Relaxed surfaces of Ga2MoO6 (Pbcn)

Miller indices refer to the conventional cell with roughly a = 4.5 Å, b = 16.5 Å, c = 5.0 Å. A slab's termination, or an adsorbate's site, needn't be the most stable one. Unless it was free, the lattice is the bulk crystal's, which may come from another functional.

A (100) slab (24 Ga, 12 Mo and 72 O atoms), relaxed in r2SCAN+rVV10:
108
Lattice="4.8769 0 0 0 16.5696 0 0 0 27.9434" pbc="T T F"
O 2.785 1.198 6.882
O 0.346 15.372 6.882
O 2.474 7.392 7.126
O 0.036 9.177 7.126
O 4.793 2.957 7.244
O 2.355 13.613 7.244
Ga 3.955 7.867 7.929
Ga 1.517 8.702 7.929
Mo 3.551 1.95 8.168
Mo 1.113 14.619 8.168
Ga 0.88 3.578 8.704
Ga 3.319 12.992 8.704
O 2.676 3.421 8.88
O 0.237 13.148 8.88
O 0.402 7.557 9.242
O 2.84 9.013 9.242
O 0.3 1.961 9.42
O 2.738 14.609 9.42
O 2.904 0.702 9.51
O 0.13 4.964 9.542
O 2.569 11.605 9.542
O 0.466 15.868 9.51
O 2.605 6.074 9.592
O 0.166 10.496 9.592
Ga 1.232 0.799 10.503
Mo 1.199 6.481 10.544
Mo 3.637 10.088 10.544
Ga 3.67 15.77 10.503
Ga 3.61 4.683 10.793
Ga 1.172 11.887 10.793
O 1.907 4.844 11.562
O 4.454 6.202 11.645
O 2.015 10.367 11.645
O 4.346 11.726 11.562
O 4.421 0.641 11.685
O 1.983 15.929 11.685
O 2.073 2.05 11.758
O 4.434 3.345 11.815
O 1.954 7.633 11.754
O 4.393 8.937 11.754
O 1.995 13.224 11.815
O 4.512 14.52 11.758
Mo 3.578 1.843 12.792
Mo 1.139 14.726 12.792
Ga 1.108 3.758 12.907
Ga 3.617 7.348 12.904
Ga 1.178 9.222 12.904
Ga 3.546 12.812 12.907
O 2.719 3.335 13.835
O 0.281 13.235 13.835
O 0.279 2.137 13.874
O 0.413 7.649 13.894
O 2.852 8.921 13.894
O 2.717 14.432 13.874
O 2.852 0.636 14.049
O 0.413 15.934 14.049
O 0.281 4.95 14.108
O 2.717 6.148 14.069
O 0.279 10.422 14.069
O 2.719 11.619 14.108
Ga 1.178 0.937 15.04
Ga 3.546 4.527 15.037
Ga 1.108 12.043 15.037
Ga 3.617 15.632 15.04
Mo 1.139 6.441 15.151
Mo 3.578 10.128 15.151
O 1.995 4.94 16.128
O 4.434 11.63 16.128
O 4.393 0.652 16.189
O 4.512 6.235 16.185
O 2.073 10.335 16.185
O 1.954 15.917 16.189
O 2.015 2.082 16.298
O 1.983 7.644 16.258
O 4.421 8.926 16.258
O 4.454 14.487 16.298
O 4.346 3.441 16.381
O 1.907 13.128 16.381
Ga 1.172 3.602 17.15
Ga 3.61 12.968 17.15
Mo 3.637 1.803 17.399
Ga 3.67 7.485 17.44
Ga 1.232 9.084 17.44
Mo 1.199 14.766 17.399
O 0.166 2.211 18.351
O 2.569 3.32 18.401
O 0.466 7.583 18.433
O 2.904 8.987 18.433
O 0.13 13.249 18.401
O 2.605 14.359 18.351
O 2.738 6.324 18.523
O 0.3 10.245 18.523
O 2.84 0.728 18.701
O 0.402 15.842 18.701
O 0.237 4.864 19.063
O 2.676 11.706 19.063
Ga 3.319 4.707 19.239
Ga 0.88 11.863 19.239
Mo 1.113 6.335 19.776
Mo 3.551 10.235 19.776
Ga 1.517 0.418 20.014
Ga 3.955 16.152 20.014
O 2.355 5.328 20.7
O 4.793 11.242 20.7
O 0.036 0.892 20.817
O 2.474 15.677 20.817
O 0.346 7.087 21.061
O 2.785 9.483 21.061

A (100) slab (40 Ga, 20 Mo and 120 O atoms), relaxed in r2SCAN+rVV10 with the first 72 atoms held:
180
Lattice="4.8769 0 0 0 16.5696 0 0 0 36.9436" pbc="T T F"
O 2.89 0.655 14.04
O 0.452 15.914 14.04
O 0.365 4.93 14.08
O 2.78 6.184 14.061
O 0.342 10.385 14.061
O 2.804 11.64 14.08
Ga 1.219 0.91 15.097
Ga 3.658 4.528 15.097
Mo 1.219 6.404 15.097
Mo 3.658 10.166 15.097
Ga 1.219 12.042 15.097
Ga 3.658 15.66 15.097
O 2.073 4.93 16.113
O 4.535 6.184 16.132
O 2.097 10.385 16.132
O 4.512 11.64 16.113
O 4.425 0.655 16.153
O 1.987 15.914 16.153
O 2.097 2.101 16.311
O 4.512 3.355 16.33
O 1.987 7.63 16.29
O 4.425 8.94 16.29
O 2.073 13.214 16.33
O 4.535 14.469 16.311
Mo 3.658 1.881 17.347
Ga 1.219 3.757 17.347
Ga 3.658 7.375 17.347
Ga 1.219 9.195 17.347
Ga 3.658 12.813 17.347
Mo 1.219 14.689 17.347
O 0.342 2.101 18.382
O 2.804 3.355 18.363
O 0.452 7.63 18.403
O 2.89 8.94 18.403
O 0.365 13.214 18.363
O 2.78 14.469 18.382
O 2.89 0.655 18.54
O 0.452 15.914 18.54
O 0.365 4.93 18.58
O 2.78 6.184 18.561
O 0.342 10.385 18.561
O 2.804 11.64 18.58
Ga 1.219 0.91 19.597
Ga 3.658 4.528 19.597
Mo 1.219 6.404 19.597
Mo 3.658 10.166 19.597
Ga 1.219 12.042 19.597
Ga 3.658 15.66 19.597
O 2.073 4.93 20.613
O 4.535 6.184 20.632
O 2.097 10.385 20.632
O 4.512 11.64 20.613
O 4.425 0.655 20.653
O 1.987 15.914 20.653
O 2.097 2.101 20.811
O 4.512 3.355 20.83
O 1.987 7.63 20.79
O 4.425 8.94 20.79
O 2.073 13.214 20.83
O 4.535 14.469 20.811
Mo 3.658 1.881 21.847
Ga 1.219 3.757 21.847
Ga 3.658 7.375 21.847
Ga 1.219 9.195 21.847
Ga 3.658 12.813 21.847
Mo 1.219 14.689 21.847
O 0.342 2.101 22.882
O 2.804 3.355 22.863
O 0.452 7.63 22.903
O 2.89 8.94 22.903
O 0.365 13.214 22.863
O 2.78 14.469 22.882
O 2.857 1.2 6.912
O 0.418 15.37 6.912
O 2.55 7.393 7.117
O 0.111 9.177 7.117
O 4.872 2.947 7.263
O 2.434 13.622 7.263
Ga 4.031 7.867 7.92
Ga 1.593 8.702 7.92
Mo 3.631 1.944 8.198
Mo 1.193 14.626 8.198
Ga 0.97 3.565 8.715
Ga 3.408 13.005 8.715
O 2.765 3.424 8.913
O 0.327 13.145 8.913
O 0.479 7.55 9.23
O 2.918 9.02 9.23
O 0.389 1.952 9.436
O 2.828 14.617 9.436
O 2.989 0.703 9.539
O 0.218 4.958 9.547
O 2.657 11.611 9.547
O 0.551 15.867 9.539
O 2.691 6.083 9.583
O 0.252 10.487 9.583
Ga 1.315 0.807 10.542
Mo 1.279 6.47 10.527
Mo 3.718 10.1 10.527
Ga 3.754 15.762 10.542
Ga 3.697 4.667 10.8
Ga 1.258 11.902 10.8
O 1.996 4.856 11.564
O 4.531 6.202 11.638
O 2.093 10.368 11.638
O 4.435 11.713 11.564
O 4.492 0.637 11.706
O 2.024 7.637 11.745
O 4.463 8.932 11.745
O 2.054 15.932 11.706
O 2.15 2.084 11.776
O 4.522 3.34 11.817
O 2.083 13.229 11.817
O 4.588 14.486 11.776
Mo 3.664 1.843 12.826
Mo 1.225 14.727 12.826
Ga 1.215 3.719 12.884
Ga 3.691 7.368 12.864
Ga 1.253 9.202 12.864
Ga 3.653 12.851 12.884
O 0.363 2.118 13.879
O 2.823 3.36 13.855
O 0.477 7.647 13.89
O 2.916 8.923 13.89
O 0.384 13.21 13.855
O 2.801 14.452 13.879
O 2.916 0.638 23.053
O 0.384 4.925 23.089
O 2.801 6.167 23.065
O 0.363 10.402 23.065
O 2.823 11.645 23.089
O 0.477 15.932 23.053
Ga 1.253 0.917 24.08
Ga 3.653 4.566 24.06
Mo 1.225 6.442 24.117
Mo 3.664 10.127 24.117
Ga 1.215 12.003 24.06
Ga 3.691 15.653 24.08
O 2.083 4.944 25.127
O 4.522 11.625 25.127
O 4.463 0.648 25.199
O 4.588 6.201 25.168
O 2.054 7.648 25.238
O 4.492 8.922 25.238
O 2.15 10.369 25.168
O 2.024 15.922 25.199
O 2.093 2.083 25.305
O 4.531 14.487 25.305
O 4.435 3.428 25.38
O 1.996 13.141 25.38
Ga 1.258 3.618 26.144
Ga 3.697 12.952 26.144
Mo 3.718 1.815 26.416
Ga 3.754 7.477 26.402
Ga 1.315 9.092 26.402
Mo 1.279 14.755 26.416
O 0.252 2.202 27.361
O 2.657 3.326 27.396
O 0.551 7.582 27.405
O 2.989 8.987 27.405
O 0.218 13.243 27.396
O 2.691 14.367 27.361
O 2.828 6.332 27.507
O 0.389 10.237 27.507
O 2.918 0.735 27.714
O 0.479 15.834 27.714
O 0.327 4.86 28.03
O 2.765 11.709 28.03
Ga 3.408 4.72 28.228
Ga 0.97 11.85 28.228
Mo 1.193 6.341 28.745
Mo 3.631 10.228 28.745
Ga 1.593 0.417 29.023
Ga 4.031 16.152 29.023
O 2.434 5.338 29.68
O 4.872 11.232 29.68
O 0.111 0.892 29.827
O 2.55 15.678 29.827
O 0.418 7.085 30.032
O 2.857 9.485 30.032
